Relaxed crystal structures

Sr6ThO8 (Cmmm), relaxed in r2SCAN:
{"group": "Cmmm", "cell": {"a": 7.388, "b": 20.284, "c": 3.671}, "sites": [["Th", "2a", 0, 0, 0], ["Sr", "8q", 0.2726, 0.1222, 0.5], ["Sr", "4i", 0, 0.245, 0], ["O", "4h", 0.1915, 0, 0.5], ["O", "4i", 0, 0.1156, 0], ["O", "4i", 0, 0.3652, 0], ["O", "4f", 0.25, 0.25, 0.5]]}

Mg6PtO8 (Cmmm), relaxed in r2SCAN:
{"group": "Cmmm", "cell": {"a": 6.006, "b": 16.776, "c": 3.012}, "sites": [["Pt", "2a", 0, 0, 0], ["Mg", "8q", 0.2717, 0.1228, 0.5], ["Mg", "4i", 0, 0.2493, 0], ["O", "4h", 0.2211, 0, 0.5], ["O", "4i", 0, 0.1216, 0], ["O", "4i", 0, 0.3695, 0], ["O", "4f", 0.25, 0.25, 0.5]]}

Mg6PtO8 (Fm-3m), relaxed in r2SCAN:
{"group": "Fm-3m", "cell": {"a": 8.454}, "sites": [["Pt", "4a", 0, 0, 0], ["Mg", "24d", 0, 0.25, 0.25], ["O", "8c", 0.25, 0.25, 0.25], ["O", "24e", 0.2392, 0, 0]]}

PbMg6O8 (Cmmm), relaxed in r2SCAN:
{"group": "Cmmm", "cell": {"a": 6.038, "b": 17.272, "c": 3.068}, "sites": [["Pb", "2a", 0, 0, 0], ["Mg", "8q", 0.274, 0.1277, 0.5], ["Mg", "4i", 0, 0.2483, 0], ["O", "4h", 0.2429, 0, 0.5], ["O", "4i", 0, 0.1274, 0], ["O", "4i", 0, 0.3654, 0], ["O", "4f", 0.25, 0.25, 0.5]]}

Mg6PtO8 (Pmmm), relaxed in r2SCAN:
{"group": "Pmmm", "cell": {"a": 5.997, "b": 8.417, "c": 3.009}, "sites": [["Pt", "1a", 0, 0, 0], ["Mg", "4z", 0.2699, 0.2456, 0.5], ["Mg", "1e", 0, 0.5, 0], ["Mg", "1f", 0.5, 0.5, 0], ["O", "2j", 0.2219, 0, 0.5], ["O", "2m", 0, 0.2423, 0], ["O", "2o", 0.5, 0.2622, 0], ["O", "2l", 0.242, 0.5, 0.5]]}
